Relaxed crystal structures

InSn2As (Pmmn), relaxed in r2SCAN+rVV10:
{"group": "Pmmn", "origin": 2, "cell": {"a": 4.468, "b": 8.943, "c": 6.34}, "sites": [["Sn", "4e", 0.25, -0.0044, 0.1344], ["As", "2a", 0.25, 0.25, 0.3494], ["In", "2b", 0.25, 0.75, 0.4143]]}

BaCaAu2As2 (Pnnm), relaxed in r2SCAN+rVV10:
{"group": "Pnnm", "cell": {"a": 8.528, "b": 7.849, "c": 4.419}, "sites": [["Ca", "2a", 0, 0, 0], ["Ba", "2d", 0, 0.5, 0.5], ["Au", "4g", 0.2539, 0.3296, 0], ["As", "4g", 0.2707, 0.6566, 0]]}

NaLaAu2As2 (Pnnm), relaxed in r2SCAN+rVV10:
{"group": "Pnnm", "cell": {"a": 8.083, "b": 7.582, "c": 4.442}, "sites": [["La", "2a", 0, 0, 0], ["Na", "2d", 0, 0.5, 0.5], ["Au", "4g", 0.2359, 0.3438, 0], ["As", "4g", 0.2716, 0.6786, 0]]}

NaHgAs (Fddd), relaxed in r2SCAN+rVV10:
{"group": "Fddd", "origin": 2, "cell": {"a": 10.224, "b": 12.826, "c": 10.118}, "sites": [["Hg", "16c", 0, 0, 0], ["As", "16e", 0.8579, 0.125, 0.125], ["Na", "16f", 0.125, 0.7619, 0.125]]}

SrCaAu2As2 (P-6m2), relaxed in r2SCAN+rVV10:
{"group": "P-6m2", "cell": {"a": 4.434, "c": 16.295}, "sites": [["Ca", "2g", 0, 0, 0.1204], ["Sr", "2g", 0, 0, 0.37], ["Au", "1c", "1/3", "2/3", 0], ["As", "1e", "2/3", "1/3", 0], ["Au", "2i", "2/3", "1/3", 0.2348], ["As", "2h", "1/3", "2/3", 0.2422], ["Au", "1d", "1/3", "2/3", 0.5], ["As", "1f", "2/3", "1/3", 0.5]]}
